Relaxed structures: Ni(001) on In2O3(110) (bixbyite structure)

The metal film is strained to fit the substrate, and the learned potential PET-MAD placed it. DFT then relaxed the substrate's upper half and the film's two nearest planes, with the rest of the film rigid.

The substrate's slab alone (32 In and 48 O atoms), relaxed in r2SCAN+rVV10:
80
Lattice="-2.9239 8.2699 0 -8.7716 0 0 0 0 31.0437" pbc="T T F"
O -2.297 0.1 5.5
O -5.029 2.054 5.558
O -9.108 2.392 5.707
O -2.67 5.756 5.714
In -7.103 1.827 5.794
In -10.227 4.133 5.922
In -7.319 8.248 5.914
O -6.766 6.178 6.046
O -9.488 8.102 6.023
In -4.64 6.4 6.093
In -1.639 1.166 7.237
O -9.19 5.175 7.426
O -6.83 2.932 7.524
O -2.481 3.176 7.482
In -10.438 6.943 7.495
In -4.596 2.817 7.577
O -4.889 4.915 7.729
O -3.724 7.526 7.733
O -3.763 0.78 7.808
In -7.096 5.075 7.827
O -9.633 8.266 9.02
O -0.692 1.842 9.082
In -10.03 3.982 9.168
O -6.516 6.555 9.336
In -7.315 2.078 9.428
O -2.23 5.849 9.417
In -4.37 6.202 9.388
In -4.593 0.147 9.639
O -5.168 2.296 9.661
O -7.938 4.162 9.713
In -10.425 7.364 10.9
O -2.061 3.374 11.035
O -4.986 4.893 11.02
O -3.862 7.481 11.066
In -1.264 1.314 11.177
In -7.112 5.449 11.177
O -3.351 0.905 11.279
O -7.818 1.244 11.336
O -8.345 7.261 11.34
In -4.188 2.961 11.419
O -8.082 4.238 12.645
In -4.191 6.061 12.721
O -10.743 6.225 12.682
O -5.414 1.909 12.915
In -4.379 0.001 12.972
In -1.461 4.125 12.992
O -6.278 6.359 13.011
O -0.935 2.024 13.232
In -7.494 2.2 13.238
O -3.612 4.016 13.294
In -7.519 5.303 14.493
O -3.33 1.015 14.608
O -3.884 7.039 14.588
O -8.353 7.38 14.648
In -10.433 6.954 14.708
In -4.576 2.824 14.766
O -7.808 0.797 14.923
O -6.688 3.379 14.934
O -9.631 4.886 14.935
In -1.243 0.892 14.988
O -3.714 4.145 16.221
O -6.505 6.028 16.187
In -7.09 8.144 16.315
O -9.409 2.448 16.478
O -5.148 1.718 16.621
In -7.274 2.081 16.639
In -4.378 6.211 16.571
O -11.019 6.461 16.749
O -2.056 0.005 16.906
In -1.642 4.295 16.88
In -4.599 3.344 18.049
In -1.234 1.372 18.214
O -6.707 3.37 18.191
In -7.084 5.436 18.195
O -7.791 7.514 18.23
O -8.035 0.693 18.341
In -9.831 7.216 18.275
O -9.208 5.19 18.39
O -2.602 2.869 18.511
O -4.944 5.439 18.485

The strained film alone (48 Ni atoms), relaxed in r2SCAN+rVV10:
48
Lattice="-2.9239 8.2699 0 -8.7716 0 0 0 0 31.0437" pbc="T T F"
Ni -6.354 0.177 20.777
Ni -2.942 0.867 20.777
Ni -8.303 1.556 20.777
Ni -4.892 2.245 20.777
Ni -1.481 2.934 20.777
Ni -6.841 3.623 20.777
Ni -3.43 4.312 20.777
Ni -8.79 5.002 20.777
Ni -5.379 5.691 20.777
Ni -10.739 6.38 20.777
Ni -7.328 7.069 20.777
Ni -3.917 7.758 20.777
Ni -4.648 0.522 22.438
Ni -1.237 1.211 22.438
Ni -6.597 1.9 22.438
Ni -3.186 2.589 22.438
Ni -8.546 3.279 22.438
Ni -5.135 3.968 22.438
Ni -1.724 4.657 22.438
Ni -7.085 5.346 22.438
Ni -3.673 6.035 22.438
Ni -9.034 6.724 22.438
Ni -5.623 7.413 22.438
Ni -10.983 8.103 22.438
Ni -6.354 0.176 24.196
Ni -2.943 0.865 24.196
Ni -8.304 1.555 24.196
Ni -4.892 2.244 24.196
Ni -1.481 2.933 24.196
Ni -6.842 3.622 24.196
Ni -3.431 4.311 24.196
Ni -8.791 5 24.196
Ni -5.38 5.69 24.196
Ni -10.74 6.379 24.196
Ni -7.329 7.068 24.196
Ni -3.918 7.757 24.196
Ni -4.649 0.521 25.929
Ni -1.238 1.21 25.929
Ni -6.598 1.899 25.929
Ni -3.187 2.588 25.929
Ni -8.547 3.278 25.929
Ni -5.136 3.967 25.929
Ni -1.725 4.656 25.929
Ni -7.085 5.345 25.929
Ni -3.674 6.034 25.929
Ni -9.035 6.723 25.929
Ni -5.623 7.412 25.929
Ni -10.984 8.102 25.929
